Computed properties of Nb8CuNi3Al12 (R-3m)

This crystal was built from Nb2CuAl3 (R-3m; itself a constructed crystal) by replacing 75% of the Cu by Ni in an ordered pattern.

We optimised the atoms and lattice with plane-wave r2SCAN in VASP, keeping the symmetry. We then ran the hybrid HSE06 (VASP) on the result. For comparison we relaxed it with PBEsol (VASP) and the machine-learned potential PET-OMat-S.

Computing times, on virtual CPUs of a shared Intel Xeon server
Method | k-points | One run
r2SCAN (VASP) | 4×4×4 | 3.3 min on 16 CPUs
PBEsol (VASP) | 4×4×4 | 2.3 min on 6 CPUs
HSE06 (VASP) | 4×4×4 | 33 min on 16 CPUs
PET-OMat-S | n/a | under 1 s on 1 CPU
One run is the wall time to compute the 24-atom cell from scratch, at fixed geometry with those k-points, plus any analysis of its bands, orbitals and charges, which differs between methods. HSE06 (VASP) takes its exact exchange from every second k-point along each axis.

The properties listed below are for a state with no moment on Ni. HSE06 tends to make a metal's bands too wide and its moments too large, so a GGA is often nearer to measurement. The density of states is a broadened average over interpolated bands, and can be 20% or more from the value at the Fermi level itself.

data_Nb8CuNi3Al12
_symmetry_space_group_name_H-M 'R-3m'
_symmetry_Int_Tables_number 166
_cell_length_a 10.222
_cell_length_b 10.222
_cell_length_c 11.826
_cell_angle_alpha 90
_cell_angle_beta 90
_cell_angle_gamma 120
loop_
_atom_site_label
_atom_site_fract_x
_atom_site_fract_y
_atom_site_fract_z
Al1 0 0.25 0
Al2 0.1677 0.0838 0.3305
Ni1 0 0.5 0.5
Cu1 0 0 0.5
Nb1 0.5003 0.0006 0.1214
Nb2 0 0 0.1216

Property | Method and value
Formation energy (eV/atom) | r2SCAN gives −0.551, PBEsol gives −0.479, PET-OMat-S gives −0.475
Volume per atom (Å³) | r2SCAN gives 14.86, PBEsol gives 14.70, PET-OMat-S gives 15.10
Bulk modulus (GPa) | PET-OMat-S gives 148
Density of states within 0.4 eV of E_F (states/eV per atom) | r2SCAN gives 0.51, HSE06 gives 0.35, PBEsol gives 0.57

It has no band gap in r2SCAN, and the states at the Fermi level are mainly Nb d and Ni d. It has none in HSE06 either.

At 0 K, PET-OMat-S finds no imaginary vibration at the zone centre.